Relaxed point defects in Mn2FeC6N6 (P-31m)

Each is one defect in a periodic cell, named by the atoms that it adds and removes. Nearby atoms may have rearranged, and its site needn't be the most stable one. Unless it was free, the lattice is the bulk crystal's, which may come from another functional.

One Mn vacancy (C36Fe6Mn11N36, net moment 3 μB), relaxed in r2SCAN:
89
Lattice="0 -10.3608 0 -8.9727 5.1804 0 8.9727 -15.5413 -12.8654" pbc="T T T"
Mn 2.991 -12.088 -12.809
N 4.829 -18.837 -11.73
N 7.917 -17.482 -11.73
N 5.199 -15.486 -11.73
N 2.302 -20.758 -11.603
N 2.218 -17.726 -11.604
N -0.712 -15.118 -11.604
N 7.467 -13.78 -11.604
N 1.871 -13.529 -11.603
N 4.799 -12.336 -11.603
C 5.256 -21.985 -10.791
C 7.455 -20.555 -10.802
C 5.229 -19.496 -10.837
C 2.398 -16.901 -10.802
C 4.429 -15.503 -10.837
C 2.259 -14.281 -10.791
C -0.686 -11.626 -10.837
C 1.457 -10.357 -10.791
C -0.881 -9.168 -10.802
Fe 5.974 -20.704 -9.654
Fe 3.01 -15.543 -9.654
Fe -0.011 -10.376 -9.654
C 3.742 -16.8 -8.495
C 1.535 -15.557 -8.508
C -2.276 -14.261 -8.495
C 3.729 -14.274 -8.507
C 0.728 -11.634 -8.507
C -1.466 -10.382 -8.495
C 4.515 -10.355 -8.507
C 0.714 -9.093 -8.508
C -2.25 -6.433 -8.508
N 4.139 -17.519 -7.654
N 0.713 -15.549 -7.669
N -1.852 -13.558 -7.654
N 4.144 -13.559 -7.672
N 1.141 -12.35 -7.672
N -2.287 -10.366 -7.654
N 3.689 -10.354 -7.672
N 1.132 -8.385 -7.669
N -1.846 -7.149 -7.669
Mn 2.991 -12.088 -6.452
Mn 0 -13.821 -6.433
Mn -2.991 -12.088 -6.413
Mn -2.985 -8.631 -6.433
Mn 2.985 -8.631 -6.433
Mn 0 -6.907 -6.433
N 1.852 -13.558 -5.211
N -1.141 -12.35 -5.193
N -3.689 -10.354 -5.193
N 2.287 -10.366 -5.211
N -1.132 -8.385 -5.196
N -4.139 -7.158 -5.211
N 1.846 -7.149 -5.196
N -0.713 -5.188 -5.196
N -4.144 -3.198 -5.193
C 2.276 -14.261 -4.371
C -0.728 -11.634 -4.358
C -4.515 -10.355 -4.358
C 1.466 -10.382 -4.371
C -0.714 -9.093 -4.358
C -3.742 -6.439 -4.371
C 2.25 -6.433 -4.358
C -1.535 -5.196 -4.358
C -3.729 -3.913 -4.358
Fe 0.011 -10.376 -3.212
Fe -3.01 -5.183 -3.212
Fe -5.974 0.017 -3.212
C -1.457 -10.357 -2.075
C 0.881 -9.168 -2.063
C -2.398 -6.54 -2.063
C -2.259 -3.92 -2.075
C -5.256 -1.264 -2.075
C -7.455 0.167 -2.063
C 0.686 -11.626 -2.028
C -4.429 -5.142 -2.028
C -5.229 1.226 -2.028
N -2.218 -7.365 -1.262
N 0.712 -4.757 -1.262
N -7.467 -3.419 -1.262
N -1.871 -3.169 -1.262
N -4.799 -1.975 -1.262
N -2.302 -0.036 -1.262
N -4.829 -8.476 -1.136
N -5.199 -5.125 -1.136
N -7.917 3.24 -1.136
Mn -2.991 -1.727 -0.056
Mn -5.932 -3.483 0
Mn 0 -3.396 0
Mn -3.041 1.698 0
